Relaxed structures: F-43m CdS(111)A on R-3m RbLaS2(0001)

4 cells of CdS(111)A on 4 of RbLaS2(0001), with [1-10] along [1-210]; the film is strained by +3.6% and +3.6% in the plane and −3.3% along its normal. The learned potential PET-MAD placed the film on the substrate, for up to three pairs of terminations. DFT then relaxed up to 6 Å on each side of the interface, with the rest of the substrate held and the rest of the film rigid, and the same atoms of each slab alone.

The interface (28 Cd, 12 La, 12 Rb and 52 S atoms), relaxed in r2SCAN+rVV10:
104
Lattice="-8.5906 0 0 4.2953 -7.4397 0 0 0 60.48" pbc="T T F"
Rb -2.185 -3.741 7.718
Rb -4.333 -0.021 7.718
S -0.038 -4.979 9.67
S -4.275 -4.946 9.732
S -2.186 -1.259 9.67
S -6.423 -1.226 9.732
La 2.159 -6.192 11.177
La 0.011 -2.472 11.177
La -2.172 -6.21 11.261
La -4.32 -2.49 11.261
S 2.119 -3.734 12.744
S -0.028 -0.014 12.744
S 0.022 -7.424 12.752
S -2.126 -3.704 12.752
Rb -4.295 -4.96 14.985
Rb 0 -4.96 14.985
Rb -6.443 -1.24 14.985
Rb -2.148 -1.24 14.985
S -2.148 -6.2 17.262
S 2.148 -6.2 17.262
S -4.295 -2.48 17.262
S 0 -2.48 17.262
La -2.148 -3.72 18.789
La 2.148 -3.72 18.789
La -4.295 0 18.789
La 0 0 18.789
S -4.295 -4.96 20.316
S 0 -4.96 20.316
S -6.443 -1.24 20.316
S -2.148 -1.24 20.316
Rb -2.148 -6.2 22.592
Rb 2.148 -6.2 22.592
Rb -4.295 -2.48 22.592
Rb 0 -2.48 22.592
S -0.004 -0.004 24.843
S 0.067 -7.376 24.938
S -2.058 -3.695 24.939
S 2.127 -3.734 24.886
La -4.27 -4.969 26.391
La -6.436 -1.216 26.39
La -2.096 -1.21 26.44
La 0.049 -4.932 26.544
S -4.3 -2.484 27.681
S -2.142 -6.198 27.878
S 2.236 -6.166 28.147
S 0.074 -2.42 28.147
Rb -2.45 -3.628 29.848
Rb -4.366 -0.31 29.847
Cd 2.497 -6.015 30.871
Cd 0.337 -2.266 30.865
S 0.092 -4.911 31.646
S -1.763 -1.02 31.646
Cd -2.338 -6.314 31.989
S -4.238 -4.776 31.988
S -6.25 -1.288 31.99
Cd 0.134 -4.882 34.225
Cd -1.975 -1.139 34.164
Cd -4.191 -4.838 34.522
Cd -6.291 -1.207 34.523
S -4.148 -7.353 35.114
S 0.18 -7.356 35.059
S -6.366 -3.675 35.132
S -1.983 -3.607 35.06
Cd -4.153 -7.35 37.635
Cd 0.143 -7.35 37.635
Cd -6.3 -3.63 37.635
Cd -2.005 -3.63 37.635
S -2.004 -6.111 38.358
S 2.291 -6.111 38.358
S -4.152 -2.391 38.358
S 0.144 -2.391 38.358
Cd -2.005 -6.11 40.907
Cd 2.29 -6.11 40.907
Cd -4.153 -2.39 40.907
Cd 0.143 -2.39 40.907
S -4.152 -4.871 41.63
S 0.144 -4.871 41.63
S -6.299 -1.151 41.63
S -2.004 -1.151 41.63
Cd -4.153 -4.87 44.18
Cd 0.143 -4.87 44.18
Cd -6.3 -1.15 44.18
Cd -2.005 -1.15 44.18
S -4.152 -7.351 44.902
S 0.144 -7.351 44.902
S -6.299 -3.631 44.902
S -2.004 -3.631 44.902
Cd -4.153 -7.35 47.452
Cd 0.143 -7.35 47.452
Cd -6.3 -3.63 47.452
Cd -2.005 -3.63 47.452
S -2.004 -6.115 48.093
S -4.156 -2.387 48.093
S 0.148 -2.388 48.096
S 2.289 -6.11 48.328
Cd -2.012 -6.318 50.612
Cd -4.346 -2.278 50.611
Cd 0.315 -2.283 50.615
Cd 2.276 -6.108 50.927
S -4.06 -4.805 51.454
S 0.022 -4.805 51.46
S -2.012 -1.269 51.46
S -6.311 -1.145 51.619
Cd -2.023 -3.629 52.329

The strained slab of F-43m CdS(111)A alone (28 Cd and 28 S atoms), relaxed in r2SCAN+rVV10:
56
Lattice="-8.5906 0 0 4.2953 -7.4397 0 0 0 33.6" pbc="T T F"
Cd -2.029 -6.135 6.505
Cd 2.528 -6.142 6.506
Cd 0.242 -2.195 6.507
S 0.249 -4.826 6.596
S -4.048 -4.713 6.57
S -6.108 -1.158 6.565
S -2.001 -1.161 6.563
Cd -4.056 -4.804 9.101
Cd -6.18 -1.125 9.097
Cd -1.935 -1.125 9.096
Cd 0.24 -4.831 9.18
S -4.058 -7.312 9.854
S 0.238 -7.307 9.867
S -6.208 -3.593 9.868
S -1.904 -3.592 9.867
Cd -4.066 -7.316 12.401
Cd 0.23 -7.316 12.401
Cd -6.213 -3.596 12.401
Cd -1.918 -3.596 12.401
S -1.917 -6.077 13.123
S 2.378 -6.077 13.123
S -4.065 -2.357 13.123
S 0.23 -2.357 13.123
Cd -1.918 -6.076 15.673
Cd 2.377 -6.076 15.673
Cd -4.066 -2.356 15.673
Cd 0.23 -2.356 15.673
S -4.065 -4.837 16.396
S 0.23 -4.837 16.396
S -6.213 -1.117 16.396
S -1.917 -1.117 16.396
Cd -4.066 -4.836 18.946
Cd 0.23 -4.836 18.946
Cd -6.213 -1.116 18.946
Cd -1.918 -1.116 18.946
S -4.065 -7.316 19.668
S 0.23 -7.316 19.668
S -6.213 -3.597 19.668
S -1.917 -3.597 19.668
Cd -4.066 -7.316 22.218
Cd 0.23 -7.316 22.218
Cd -6.213 -3.596 22.218
Cd -1.918 -3.596 22.218
S -1.917 -6.081 22.859
S -4.069 -2.353 22.859
S 0.234 -2.354 22.862
S 2.376 -6.076 23.094
Cd -1.925 -6.284 25.378
Cd -4.259 -2.244 25.377
Cd 0.402 -2.248 25.381
Cd 2.363 -6.074 25.693
S -3.973 -4.771 26.22
S 0.109 -4.771 26.226
S -1.925 -1.235 26.226
S -6.224 -1.111 26.385
Cd -1.937 -3.595 27.095

The interface (28 Cd, 12 La, 12 Rb and 52 S atoms), relaxed in r2SCAN+rVV10:
104
Lattice="-8.5906 0 0 4.2953 -7.4397 0 0 0 60.48" pbc="T T F"
Rb -2.185 -3.741 6.847
Rb -4.333 -0.021 6.847
S -0.038 -4.979 8.799
S -2.186 -1.259 8.799
S -4.275 -4.946 8.861
S -6.423 -1.226 8.861
La 2.159 -6.192 10.305
La 0.011 -2.472 10.305
La -2.172 -6.21 10.39
La -4.32 -2.49 10.39
S 0.022 -7.424 11.88
S -2.126 -3.704 11.88
S 2.119 -3.734 11.873
S -0.028 -0.014 11.873
Rb -4.295 -4.96 14.114
Rb 0 -4.96 14.114
Rb -6.443 -1.24 14.114
Rb -2.148 -1.24 14.114
S -2.148 -6.2 16.39
S 2.148 -6.2 16.39
S -4.295 -2.48 16.39
S 0 -2.48 16.39
La -2.148 -3.72 17.917
La 2.148 -3.72 17.917
La -4.295 0 17.917
La 0 0 17.917
S -4.295 -4.96 19.444
S 0 -4.96 19.444
S -6.443 -1.24 19.444
S -2.148 -1.24 19.444
Rb -2.148 -6.2 21.72
Rb 2.148 -6.2 21.72
Rb -4.295 -2.48 21.72
Rb 0 -2.48 21.72
S -4.274 -7.423 23.988
S -6.416 -3.7 23.978
S -2.181 -3.728 23.96
S -4.322 -0.018 23.96
La 0.008 -4.95 25.452
La -2.14 -1.231 25.474
La -4.318 -4.965 25.562
La -6.463 -1.25 25.562
S -2.116 -6.176 27.011
S 2.106 -6.213 26.972
S -0.035 -2.504 26.971
S -4.263 -2.455 27.06
Rb 0.003 -7.371 29.059
Rb -2.093 -3.736 29.056
S -1.455 -5.775 31.667
Cd -3.392 -4.671 33.123
Cd 0.475 -4.66 33.086
Cd -5.764 -0.565 33.119
S -5.752 -3.298 33.565
Cd -1.457 -0.811 33.987
S -3.644 -7.04 34.103
S 0.731 -7.039 34.087
S -1.455 -3.244 34.082
Cd -5.756 -3.295 36.234
Cd -3.606 -7.014 36.648
Cd 0.684 -7.015 36.634
Cd -1.461 -3.298 36.63
S -1.459 -5.776 37.232
S 2.836 -5.776 37.232
S -3.607 -2.056 37.232
S 0.688 -2.056 37.232
Cd -1.46 -5.775 39.782
Cd 2.835 -5.775 39.782
Cd -3.608 -2.056 39.782
Cd 0.687 -2.056 39.782
S -3.607 -4.536 40.504
S 0.688 -4.536 40.504
S -5.755 -0.816 40.504
S -1.459 -0.816 40.504
Cd -3.608 -4.535 43.054
Cd 0.688 -4.535 43.054
Cd -5.755 -0.816 43.054
Cd -1.46 -0.816 43.054
S -3.607 -7.016 43.777
S 0.688 -7.016 43.777
S -5.755 -3.296 43.777
S -1.459 -3.296 43.777
Cd -3.608 -7.015 46.326
Cd 0.688 -7.015 46.326
Cd -5.755 -3.296 46.326
Cd -1.46 -3.296 46.326
S -1.459 -5.776 47.049
S 2.836 -5.776 47.049
S -3.607 -2.056 47.049
S 0.688 -2.056 47.049
Cd -1.488 -5.76 49.607
Cd 2.844 -5.762 49.607
Cd -3.618 -2.07 49.607
Cd 0.678 -2.052 49.569
S -3.617 -4.53 50.284
S 0.68 -4.544 50.318
S -5.754 -0.805 50.32
S -1.479 -0.807 50.322
Cd 0.674 -4.022 52.809
Cd -6.219 -1.069 52.811
Cd -1.026 -1.069 52.814
Cd -3.621 -4.525 52.86
S -3.624 -6.959 53.698
S -5.73 -3.315 53.7
S -1.51 -3.313 53.701

The strained slab of F-43m CdS(111)A alone (28 Cd and 28 S atoms), relaxed in r2SCAN+rVV10:
56
Lattice="-8.5906 0 0 4.2953 -7.4397 0 0 0 35.84" pbc="T T F"
S -1.469 -5.777 6.869
Cd -3.364 -4.683 8.3
Cd 0.426 -4.684 8.3
Cd -5.764 -0.526 8.3
S -5.76 -3.301 8.8
Cd -1.469 -0.817 9.217
S -3.659 -7.044 9.343
S 0.721 -7.043 9.346
S -1.467 -3.247 9.342
Cd -5.772 -3.298 11.431
Cd -3.622 -7.018 11.868
Cd 0.671 -7.019 11.87
Cd -1.476 -3.301 11.867
S -1.474 -5.78 12.483
S 2.821 -5.78 12.483
S -3.622 -2.06 12.483
S 0.673 -2.06 12.483
Cd -1.475 -5.779 15.034
Cd 2.82 -5.779 15.034
Cd -3.623 -2.059 15.034
Cd 0.673 -2.059 15.034
S -3.622 -4.54 15.756
S 0.673 -4.54 15.756
S -5.769 -0.82 15.756
S -1.474 -0.82 15.756
Cd -3.623 -4.539 18.306
Cd 0.673 -4.539 18.306
Cd -5.77 -0.819 18.306
Cd -1.475 -0.819 18.306
S -3.622 -7.02 19.028
S 0.673 -7.02 19.028
S -5.769 -3.3 19.028
S -1.474 -3.3 19.028
Cd -3.623 -7.019 21.578
Cd 0.673 -7.019 21.578
Cd -5.77 -3.299 21.578
Cd -1.475 -3.299 21.578
S -1.474 -5.78 22.3
S 2.821 -5.78 22.3
S -3.622 -2.06 22.3
S 0.673 -2.06 22.3
Cd 0.663 -2.055 24.82
Cd -1.502 -5.763 24.858
Cd 2.829 -5.766 24.858
Cd -3.633 -2.074 24.858
S -3.632 -4.534 25.535
S 0.665 -4.548 25.57
S -5.769 -0.809 25.571
S -1.494 -0.81 25.573
Cd -3.636 -4.529 28.111
Cd 0.659 -4.026 28.061
Cd -6.234 -1.072 28.063
Cd -1.041 -1.073 28.065
S -3.639 -6.963 28.95
S -5.745 -3.319 28.952
S -1.525 -3.317 28.952
